Relaxed structures: Cmc21 Si2N2O(110) on Fm-3m HfO2(110)

3 cells of Si2N2O(110) on 4 of HfO2(110), with [1-10] along [001]; the film is strained by −2.0% and −3.4% in the plane and +1.7% along its normal. The learned potential PET-MAD placed the film on the substrate, for up to three pairs of terminations. DFT then relaxed up to 6 Å on each side of the interface, with the rest of the substrate held and the rest of the film rigid, and the same atoms of each slab alone.

The interface (44 Hf, 48 N, 112 O and 48 Si atoms), relaxed in r2SCAN+rVV10:
252
Lattice="0 5.0379 0 -14.2494 0 0 0 0 50.4" pbc="T T F"
O -12.468 1.212 6.518
O -8.905 1.212 6.518
O -5.343 1.212 6.518
O -1.781 1.212 6.518
O -12.468 3.824 6.516
O -8.905 3.824 6.516
O -5.343 3.824 6.516
O -1.781 3.824 6.516
Hf -10.686 5.034 6.773
Hf -7.124 5.034 6.773
Hf -3.561 5.034 6.773
Hf 0.001 5.034 6.773
Hf -12.466 2.517 8.171
Hf -8.904 2.517 8.171
Hf -5.342 2.517 8.171
Hf -1.779 2.517 8.171
O -10.686 1.262 8.343
O -7.124 1.262 8.343
O -3.561 1.262 8.343
O 0.001 1.262 8.343
O -14.248 3.763 8.342
O -10.685 3.763 8.342
O -7.123 3.763 8.342
O -3.56 3.763 8.342
O -12.467 1.262 10.123
O -8.905 1.262 10.123
O -5.343 1.262 10.123
O -1.78 1.262 10.123
O -12.468 3.783 10.123
O -8.905 3.783 10.123
O -5.343 3.783 10.123
O -1.781 3.783 10.123
Hf -10.688 0 10.194
Hf -7.125 0 10.194
Hf -3.563 0 10.194
Hf -0.001 0 10.194
O -10.687 1.26 11.908
O -7.125 1.26 11.908
O -3.562 1.26 11.908
O 0 1.26 11.908
Hf -12.468 2.519 11.908
Hf -8.906 2.519 11.908
Hf -5.343 2.519 11.908
Hf -1.781 2.519 11.908
O -10.687 3.779 11.908
O -7.125 3.779 11.908
O -3.562 3.779 11.908
O 0 3.779 11.908
Hf -10.687 0 13.689
Hf -7.125 0 13.689
Hf -3.562 0 13.689
Hf 0 0 13.689
O -12.468 1.26 13.689
O -8.906 1.26 13.689
O -5.343 1.26 13.689
O -1.781 1.26 13.689
O -12.468 3.779 13.689
O -8.906 3.779 13.689
O -5.343 3.779 13.689
O -1.781 3.779 13.689
O -10.687 1.26 15.471
O -7.125 1.26 15.471
O -3.562 1.26 15.471
O 0 1.26 15.471
Hf -12.468 2.519 15.471
Hf -8.906 2.519 15.471
Hf -5.343 2.519 15.471
Hf -1.781 2.519 15.471
O -10.687 3.779 15.471
O -7.125 3.779 15.471
O -3.562 3.779 15.471
O 0 3.779 15.471
Hf -10.687 0 17.252
Hf -7.125 0 17.252
Hf -3.562 0 17.252
Hf 0 0 17.252
O -12.468 1.26 17.252
O -8.906 1.26 17.252
O -5.343 1.26 17.252
O -1.781 1.26 17.252
O -12.468 3.779 17.252
O -8.906 3.779 17.252
O -5.343 3.779 17.252
O -1.781 3.779 17.252
O -10.687 1.26 19.033
O -7.125 1.26 19.033
O -3.562 1.26 19.033
O 0 1.26 19.033
Hf -12.468 2.519 19.033
Hf -8.906 2.519 19.033
Hf -5.343 2.519 19.033
Hf -1.781 2.519 19.033
O -10.687 3.779 19.033
O -7.125 3.779 19.033
O -3.562 3.779 19.033
O 0 3.779 19.033
Hf -10.706 0.002 20.775
Hf -3.585 0.005 20.773
O -8.879 1.138 20.839
O -5.372 1.13 20.771
O -12.491 1.197 20.759
O -9.053 3.636 20.808
O -1.621 3.595 20.769
Hf -7.121 4.981 20.817
Hf -0.038 0.016 20.851
O -1.789 1.148 20.868
O -5.314 3.665 20.855
O -12.431 3.716 21.023
O -10.739 1.253 22.489
O -3.655 1.636 22.544
O -3.002 4.3 22.519
O -7.098 1.277 22.558
O -14.188 1.413 22.588
Hf -8.905 2.366 22.624
Hf -5.488 2.5 22.636
O -7.384 3.812 22.568
Hf -12.428 2.412 22.731
Hf -1.815 2.564 22.655
O -0.148 3.925 22.88
O -10.556 3.691 22.986
O -5.244 4.24 23.544
Hf -3.661 0.302 24.21
Hf -6.921 0.035 24.321
O -12.364 0.981 24.348
O -8.912 1.018 24.258
O -1.73 1.084 24.3
Hf -14.215 0.068 24.459
O -5.379 1.483 24.498
Hf -10.573 5.001 24.459
O -2.903 3.436 24.664
O -12.661 3.552 24.753
O -8.258 3.57 24.914
N -6.059 4.061 26.141
Si -2.468 3.499 26.211
N -0.858 3.988 26.177
Si -12.2 3.428 26.34
N -10.599 3.933 26.277
Si -7.564 3.344 26.389
O -7.74 1.775 26.759
O -12.57 1.953 26.85
O -2.883 2.118 26.89
N -3.455 4.683 27.048
Si -5.111 4.339 27.511
N -12.891 4.501 27.485
N -8.231 4.342 27.628
Si -0.301 4.309 27.742
Si -9.906 4.288 27.798
Si -2.684 0.927 27.948
Si -7.467 0.782 28.035
Si -12.201 0.913 28.039
N -5.802 0.659 28.312
N -1.039 0.701 28.301
N -10.537 0.756 28.291
O -5.178 3.208 28.691
O -0.651 3.237 28.908
O -10.276 3.257 28.997
Si -5.058 1.751 29.384
N -3.404 1.317 29.46
N -12.917 1.405 29.509
N -8.162 1.425 29.481
Si -0.337 1.749 29.453
Si -9.834 1.774 29.465
Si -12.196 1.185 31.047
Si -7.441 1.195 31.026
Si -2.706 1.179 31.023
N -10.526 1.516 31.009
N -1.038 1.543 30.998
N -5.777 1.6 30.958
O -12.491 4.723 31.548
O -7.741 4.723 31.548
O -2.991 4.723 31.548
N -12.912 2.222 32.191
N -8.163 2.222 32.191
N -3.413 2.222 32.191
Si -9.823 2.026 32.484
Si -5.073 2.026 32.484
Si -0.323 2.026 32.484
Si -12.196 3.67 32.737
Si -7.446 3.67 32.737
Si -2.696 3.67 32.737
N -10.536 3.474 33.031
N -5.786 3.474 33.031
N -1.036 3.474 33.031
O -10.117 0.973 33.673
O -5.367 0.973 33.673
O -0.617 0.973 33.673
N -12.904 4.161 34.228
N -8.155 4.161 34.228
N -3.405 4.161 34.228
Si -9.821 4.512 34.189
Si -5.072 4.512 34.189
Si -0.322 4.512 34.189
N -10.531 4.325 35.739
N -5.781 4.325 35.739
N -1.031 4.325 35.739
Si -12.197 3.973 35.779
Si -7.447 3.973 35.779
Si -2.697 3.973 35.779
O -12.491 2.473 36.294
O -7.741 2.473 36.294
O -2.991 2.473 36.294
N -12.912 5.01 36.937
N -8.163 5.01 36.937
N -3.413 5.01 36.937
Si -9.823 4.814 37.231
Si -5.073 4.814 37.231
Si -0.323 4.814 37.231
Si -12.196 1.421 37.484
Si -7.446 1.421 37.484
Si -2.696 1.421 37.484
N -10.536 1.225 37.778
N -5.786 1.225 37.778
N -1.036 1.225 37.778
O -10.117 3.761 38.419
O -5.367 3.761 38.419
O -0.617 3.761 38.419
Si -9.817 2.26 38.932
Si -5.067 2.26 38.932
Si -0.317 2.26 38.932
N -12.898 1.923 38.968
N -8.148 1.923 38.968
N -3.398 1.923 38.968
Si -12.195 1.658 40.511
Si -7.445 1.658 40.511
Si -2.696 1.658 40.511
N -10.522 2.018 40.481
N -5.772 2.018 40.481
N -1.022 2.018 40.481
O -12.483 0.126 40.937
O -7.733 0.126 40.937
O -2.983 0.126 40.937
N -12.899 2.682 41.699
N -8.149 2.682 41.699
N -3.4 2.682 41.699
Si -9.821 2.543 41.955
Si -5.071 2.543 41.955
Si -0.321 2.543 41.955
Si -12.221 4.183 42.237
Si -7.471 4.183 42.237
Si -2.721 4.183 42.237
N -10.532 4.012 42.432
N -5.782 4.012 42.432
N -1.033 4.012 42.432
O -10.244 1.536 43.192
O -5.494 1.536 43.192
O -0.744 1.536 43.192
Si -9.627 0.072 43.286
Si -4.877 0.072 43.286
Si -0.127 0.072 43.286
N -12.861 4.766 43.665
N -8.111 4.766 43.665
N -3.361 4.766 43.665

The strained slab of Cmc21 Si2N2O(110) alone (48 N, 24 O and 48 Si atoms), relaxed in r2SCAN+rVV10:
120
Lattice="0 5.0379 0 -14.2494 0 0 0 0 30.72" pbc="T T F"
N -10.392 3.927 6.668
N -5.643 3.927 6.668
N -0.893 3.927 6.668
Si -11.906 3.582 7.045
Si -7.157 3.581 7.045
Si -2.407 3.581 7.045
O -12.525 2.12 7.152
O -7.775 2.12 7.152
O -3.025 2.12 7.152
N -12.813 4.684 7.892
N -8.063 4.684 7.892
N -3.314 4.684 7.892
Si -9.753 4.507 8.095
Si -5.003 4.507 8.095
Si -0.253 4.507 8.095
Si -12.1 1.11 8.386
Si -7.35 1.11 8.385
Si -2.6 1.11 8.385
N -10.429 0.973 8.637
N -5.679 0.973 8.637
N -0.93 0.973 8.637
O -9.998 3.528 9.399
O -5.248 3.528 9.399
O -0.498 3.529 9.399
Si -9.724 1.994 9.828
Si -4.974 1.994 9.828
Si -0.225 1.994 9.828
N -12.799 1.628 9.862
N -8.049 1.628 9.862
N -3.299 1.628 9.862
Si -12.095 1.389 11.415
Si -7.346 1.389 11.415
Si -2.596 1.389 11.415
N -10.426 1.731 11.373
N -5.676 1.731 11.373
N -0.926 1.731 11.373
O -12.393 4.925 11.926
O -7.643 4.925 11.926
O -2.893 4.925 11.926
N -12.815 2.424 12.569
N -8.065 2.424 12.569
N -3.315 2.424 12.569
Si -9.725 2.228 12.862
Si -4.975 2.228 12.862
Si -0.226 2.228 12.862
Si -12.098 3.873 13.116
Si -7.348 3.873 13.116
Si -2.598 3.873 13.116
N -10.438 3.677 13.409
N -5.689 3.677 13.409
N -0.939 3.677 13.409
O -10.019 1.175 14.051
O -5.269 1.175 14.051
O -0.519 1.175 14.051
N -12.807 4.364 14.606
N -8.057 4.364 14.606
N -3.307 4.364 14.606
Si -9.724 4.714 14.567
Si -4.974 4.714 14.567
Si -0.224 4.714 14.567
N -10.433 4.528 16.117
N -5.684 4.528 16.117
N -0.934 4.528 16.117
Si -12.099 4.176 16.157
Si -7.349 4.176 16.157
Si -2.599 4.176 16.157
O -12.393 2.676 16.672
O -7.643 2.676 16.672
O -2.893 2.676 16.672
N -12.815 0.175 17.315
N -8.065 0.175 17.315
N -3.315 0.175 17.315
Si -9.725 5.016 17.609
Si -4.975 5.016 17.609
Si -0.226 5.016 17.609
Si -12.098 1.623 17.862
Si -7.348 1.623 17.862
Si -2.598 1.623 17.862
N -10.438 1.427 18.156
N -5.689 1.427 18.156
N -0.939 1.427 18.156
O -10.019 3.964 18.797
O -5.269 3.964 18.797
O -0.519 3.964 18.797
N -12.8 2.125 19.346
N -8.05 2.125 19.346
N -3.3 2.125 19.346
Si -9.719 2.462 19.31
Si -4.969 2.462 19.31
Si -0.219 2.462 19.31
Si -12.098 1.861 20.89
Si -7.348 1.861 20.89
Si -2.598 1.861 20.89
N -10.424 2.221 20.859
N -5.674 2.221 20.859
N -0.924 2.221 20.859
O -12.385 0.328 21.315
O -7.635 0.328 21.315
O -2.885 0.328 21.315
N -12.801 2.884 22.077
N -8.052 2.884 22.077
N -3.302 2.884 22.077
Si -9.723 2.745 22.333
Si -4.973 2.745 22.333
Si -0.223 2.745 22.333
Si -12.123 4.386 22.615
Si -7.373 4.386 22.615
Si -2.624 4.386 22.615
N -10.434 4.215 22.81
N -5.685 4.215 22.81
N -0.935 4.215 22.81
O -10.146 1.738 23.57
O -5.396 1.738 23.57
O -0.647 1.738 23.57
Si -9.529 0.274 23.664
Si -4.779 0.274 23.664
Si -0.029 0.274 23.664
N -12.763 4.968 24.043
N -8.013 4.968 24.043
N -3.263 4.968 24.043
